Relaxed crystal structures

Ta2Ga5 (P4/mbm), relaxed in r2SCAN:
{"group": "P4/mbm", "cell": {"a": 9.231, "c": 2.779}, "sites": [["Ta", "4g", 0.1809, 0.6809, 0], ["Ga", "2c", 0, 0.5, 0.5], ["Ga", "8j", 0.0598, 0.2086, 0.5]]}

Ta5Ga3 (I4/mcm), relaxed in r2SCAN:
{"group": "I4/mcm", "cell": {"a": 10.203, "c": 5.093}, "sites": [["Ta", "4b", 0, 0.5, 0.25], ["Ta", "16k", 0.0756, 0.2216, 0], ["Ga", "4a", 0, 0, 0.25], ["Ga", "8h", 0.1654, 0.6654, 0]]}

Ta6Ga5 (P63/mmc), relaxed in r2SCAN:
{"group": "P6_3/mmc", "cell": {"a": 8.88, "c": 5.441}, "sites": [["Ta", "6g", 0.5, 0, 0], ["Ta", "6h", 0.1529, 0.3058, 0.25], ["Ga", "2a", 0, 0, 0], ["Ga", "2c", "1/3", "2/3", 0.25], ["Ga", "6h", 0.7945, 0.589, 0.25]]}
